Relaxed surfaces of Zr2Se (Pnnm)

Miller indices refer to the conventional cell with roughly a = 12.6 Å, b = 15.8 Å, c = 3.6 Å. A slab's termination, or an adsorbate's site, needn't be the most stable one. Unless it was free, the lattice is the bulk crystal's, which may come from another functional.

A (100) slab (12 Se and 24 Zr atoms), relaxed in r2SCAN:
36
Lattice="3.6242 0 0 0 15.8572 0 0 0 27.7827" pbc="T T F"
Se 0 1.276 7.584
Se 0 13.478 8.279
Zr 1.812 3.098 8.502
Zr 1.812 15.487 8.922
Zr 1.812 6.781 9.369
Zr 0 9.239 9.513
Zr 1.812 11.931 9.662
Se 0 4.657 9.826
Zr 0 1.749 10.432
Zr 0 14.105 11.1
Se 0 11.211 11.599
Zr 0 6.661 11.82
Zr 1.812 4.023 11.86
Zr 1.812 9.135 12.114
Zr 1.812 0.364 12.65
Se 0 2.374 13.158
Zr 1.812 12.613 13.164
Se 1.812 6.605 13.858
Se 0 14.533 13.925
Zr 0 4.684 14.619
Se 1.812 10.303 14.624
Zr 0 8.292 15.132
Zr 0 1.206 15.669
Zr 0 11.952 15.923
Zr 1.812 14.59 15.963
Se 1.812 3.282 16.183
Zr 1.812 6.176 16.683
Zr 1.812 9.677 17.351
Se 1.812 12.585 17.957
Zr 0 4.002 18.121
Zr 1.812 1.31 18.269
Zr 0 14.709 18.414
Zr 0 7.558 18.861
Zr 0 11.027 19.281
Se 1.812 5.549 19.504
Se 1.812 9.204 20.199

A (100) slab with H added as an adsorbate (1 H, 24 Se and 48 Zr atoms), relaxed in r2SCAN with the first 38 atoms held:
73
Lattice="7.2484 0 0 0 15.8572 0 0 0 27.7827" pbc="T T F"
Se 0 1.276 6.334
Se 3.624 1.276 6.334
Se 0 13.478 7.029
Se 3.624 13.478 7.029
Zr 1.812 3.098 7.252
Zr 5.436 3.098 7.252
Zr 1.812 15.487 7.672
Zr 5.436 15.487 7.672
Zr 1.812 6.781 8.119
Zr 5.436 6.781 8.119
Zr 0 9.239 8.263
Zr 3.624 9.239 8.263
Zr 1.812 11.931 8.412
Zr 5.436 11.931 8.412
Se 0 4.657 8.576
Se 3.624 4.657 8.576
Zr 0 1.749 9.182
Zr 3.624 1.749 9.182
Zr 0 14.105 9.85
Zr 3.624 14.105 9.85
Se 0 11.211 10.349
Se 3.624 11.211 10.349
Zr 1.812 4.023 10.61
Zr 5.436 4.023 10.61
Zr 0 6.661 10.57
Zr 3.624 6.661 10.57
Zr 1.812 9.135 10.864
Zr 5.436 9.135 10.864
Zr 1.812 0.364 11.4
Zr 5.436 0.364 11.4
Se 0 2.374 11.908
Se 3.624 2.374 11.908
Zr 1.812 12.613 11.914
Zr 5.436 12.613 11.914
Se 1.812 6.605 12.608
Se 5.436 6.605 12.608
Se 0 14.533 12.675
Se 3.624 14.533 12.675
Zr 0.002 4.682 13.372
Zr 3.622 4.682 13.372
Se 1.812 10.303 13.374
Se 5.436 10.304 13.376
Zr 0 8.291 13.88
Zr 3.624 8.291 13.88
Zr 0.001 1.194 14.405
Zr 3.624 1.194 14.405
Zr 0.006 11.949 14.682
Zr 3.618 11.949 14.682
Zr 1.812 14.585 14.713
Zr 5.436 14.571 14.725
Se 1.812 3.275 14.934
Se 5.436 3.284 14.927
Zr 1.812 6.175 15.435
Zr 5.436 6.179 15.434
Zr 1.812 9.676 16.102
Zr 5.436 9.672 16.103
Se 1.812 12.596 16.719
Se 5.436 12.555 16.706
Zr 3.627 3.995 16.871
Zr 7.245 3.995 16.871
Zr 1.812 1.252 16.971
Zr 5.436 1.267 16.956
Zr 3.633 14.662 17.222
Zr 7.239 14.662 17.222
Zr 3.625 7.555 17.612
Zr 7.247 7.555 17.612
Zr 0.011 11.028 18.041
Zr 3.613 11.028 18.041
H 5.436 15.424 18.157
Se 1.812 5.542 18.252
Se 5.436 5.547 18.253
Se 1.812 9.195 18.955
Se 5.436 9.205 18.95

A (010) slab (12 Se and 24 Zr atoms), relaxed in r2SCAN:
36
Lattice="3.6242 0 0 0 12.6954 0 0 0 32.2202" pbc="T T F"
Se 0 11.622 7.624
Zr 1.812 0.792 8.434
Zr 1.812 10.238 9.104
Se 0 2.458 9.63
Zr 0 12.32 10.494
Zr 1.812 7.39 10.808
Zr 0 4.833 11.017
Se 0 9.471 10.986
Zr 1.812 1.941 11.739
Zr 1.812 10.8 12.585
Zr 0 7.906 13.35
Se 0 3.23 13.421
Zr 1.812 5.287 13.381
Zr 0 0.411 13.907
Se 0 10.366 14.59
Zr 1.812 2.524 15.354
Se 1.812 7.339 15.424
Zr 0 5.341 16.014
Zr 1.812 11.688 16.206
Se 0 0.991 16.797
Zr 0 8.872 16.866
Se 1.812 4.018 17.631
Zr 1.812 6.759 18.313
Se 1.812 9.578 18.799
Zr 0 11.635 18.84
Zr 1.812 1.559 18.87
Zr 0 4.452 19.635
Zr 0 8.289 20.482
Se 1.812 3.123 21.234
Zr 1.812 11.181 21.204
Zr 0 1.042 21.412
Zr 1.812 5.972 21.727
Se 1.812 8.806 22.59
Zr 0 3.89 23.116
Zr 0 7.139 23.786
Se 1.812 5.274 24.596

A (110) slab (24 Se and 48 Zr atoms), relaxed in r2SCAN with the first 41 atoms held:
72
Lattice="3.6242 0 0 0 20.3132 0 0 0 34.4178" pbc="T T F"
Zr 0 11.879 12.216
Zr 0 2.073 12.548
Se 0 8.954 12.532
Zr 0 15.584 12.514
Se 1.812 17.678 12.539
Se 0 4.927 12.904
Zr 1.812 6.997 13.226
Zr 1.812 20.145 13.729
Zr 1.812 10.236 14.144
Zr 1.812 13.567 14.22
Zr 1.812 3.659 14.635
Zr 1.812 16.806 15.138
Se 0 18.876 15.46
Zr 0 1.418 15.816
Se 1.812 6.125 15.825
Se 0 14.849 15.832
Zr 0 8.219 15.85
Zr 0 11.925 16.148
Se 1.812 9.958 17.007
Se 1.812 2.71 17.419
Zr 0 4.818 17.428
Zr 1.812 19.625 17.411
Zr 0 16.982 17.724
Zr 1.812 14.397 17.891
Zr 1.812 7.335 18.361
Se 0 12.547 18.816
Zr 0 9.82 19.098
Zr 0 1.605 19.177
Se 0 19.191 19.459
Zr 1.812 4.089 19.914
Zr 1.812 17.341 20.384
Zr 0 14.756 20.551
Zr 0 6.606 20.846
Se 1.812 8.715 20.855
Zr 1.812 12.113 20.864
Se 1.812 1.466 21.267
Zr 0 19.813 22.126
Zr 0 3.206 22.424
Se 1.812 5.299 22.449
Se 0 16.888 22.443
Zr 0 10.007 22.459
Se 1.812 15.142 7.5
Zr 1.812 11.745 7.648
Zr 0 9.182 7.749
Zr 0 17.303 7.897
Zr 1.812 6.762 8.3
Zr 1.812 19.765 8.46
Se 0 4.662 8.747
Zr 0 13.932 9.191
Zr 0 1.925 9.375
Se 0 11.267 9.568
Zr 1.812 16.442 10.069
Zr 1.812 9.413 10.455
Zr 0 6.834 10.676
Zr 1.812 4.202 10.844
Zr 0 18.963 10.941
Se 1.812 0.724 10.992
Se 1.812 13.831 11.345
Se 0 12.865 22.79
Zr 1.812 14.936 23.205
Zr 1.812 7.72 23.659
Zr 1.812 18.172 23.996
Zr 1.812 1.233 24.135
Zr 1.812 11.629 24.542
Zr 1.812 4.31 24.938
Se 0 6.482 25.471
Zr 0 9.257 25.55
Zr 0 16.096 25.578
Se 0 2.364 25.93
Se 1.812 14.079 25.865
Zr 0 19.79 25.894
Se 1.812 17.899 26.819

A (310) slab (36 Se and 72 Zr atoms), relaxed in r2SCAN with the first 66 atoms held:
108
Lattice="3.6242 0 0 0 49.2365 0 0 0 31.0511" pbc="T T F"
Zr 0 5.681 11.755
Se 1.812 7.826 11.761
Se 0 22.265 12.173
Zr 0 30.486 12.201
Zr 1.812 24.336 12.325
Zr 1.812 27.959 12.38
Zr 0 35.601 12.366
Se 1.812 48.197 12.743
Se 1.812 44.43 12.828
Zr 1.812 3.401 12.859
Zr 0 16.347 13.137
Se 0 40.1 13.152
Zr 1.812 38.035 13.254
Zr 0 12.701 13.444
Zr 0 8.953 13.52
Se 0 26.101 13.453
Zr 0 0.868 13.609
Se 0 32.956 13.675
Zr 0 46.356 13.684
Zr 1.812 21.022 13.875
Se 0 18.957 13.977
Zr 0 42.71 13.991
Zr 1.812 6.42 14.27
Se 1.812 14.627 14.301
Se 1.812 10.859 14.386
Zr 1.812 31.098 14.749
Zr 0 23.456 14.763
Zr 1.812 34.721 14.804
Zr 0 28.571 14.928
Se 0 36.792 14.956
Se 1.812 1.994 15.368
Zr 0 4.14 15.374
Zr 1.812 26.001 15.54
Zr 1.812 48.284 15.551
Zr 1.812 17.735 15.677
Zr 1.812 44.688 15.666
Zr 0 39.596 15.844
Se 1.812 41.742 15.849
Se 0 6.944 16.261
Zr 0 15.165 16.29
Zr 1.812 9.015 16.414
Zr 1.812 12.638 16.468
Zr 0 20.28 16.455
Se 1.812 32.876 16.832
Se 1.812 29.109 16.916
Zr 1.812 37.316 16.948
Zr 0 1.026 17.226
Se 0 24.779 17.241
Zr 1.812 22.714 17.342
Se 0 10.78 17.542
Zr 0 46.617 17.533
Zr 0 42.868 17.609
Zr 0 34.783 17.698
Se 0 17.635 17.764
Zr 0 31.035 17.773
Zr 1.812 5.701 17.964
Se 0 3.636 18.066
Zr 0 27.389 18.08
Zr 1.812 40.335 18.358
Se 1.812 48.543 18.39
Se 1.812 44.775 18.474
Zr 1.812 15.777 18.838
Zr 0 8.135 18.851
Zr 1.812 19.4 18.892
Zr 0 13.25 19.017
Se 0 21.471 19.045
Zr 1.812 48.471 7.604
Zr 0 45.965 8.02
Se 0 37.565 8.128
Zr 0 1.594 8.338
Zr 1.812 43.544 8.442
Zr 1.812 39.579 8.521
Se 1.812 10.528 8.831
Se 0 6.19 8.944
Se 0 41.499 9.324
Zr 1.812 4.216 9.37
Se 0 48.296 9.63
Se 0 34.23 9.83
Zr 0 8.768 9.94
Zr 1.812 36.342 9.867
Zr 0 12.365 9.983
Zr 1.812 46.426 10.603
Zr 1.812 0.834 10.741
Zr 0 38.788 10.724
Zr 0 43.925 10.841
Se 0 2.883 10.902
Zr 1.812 14.419 11.452
Zr 1.812 41.364 11.47
Zr 1.812 33.137 11.606
Zr 1.812 10.72 11.655
Zr 0 38.085 19.296
Se 1.812 35.928 19.46
Zr 1.812 10.621 19.556
Zr 1.812 32.936 19.606
Zr 1.812 29.375 19.767
Zr 0 24.38 19.989
Se 1.812 26.481 19.955
Zr 1.812 22.093 20.934
Se 1.812 17.572 21.01
Zr 0 34.735 21.135
Zr 0 19.536 21.526
Zr 0 31.266 21.573
Zr 0 27.653 21.66
Zr 1.812 25.134 22.491
Se 1.812 33.191 22.476
Se 1.812 29.472 22.664
Zr 0 22.786 23.232
Se 1.812 20.65 23.367
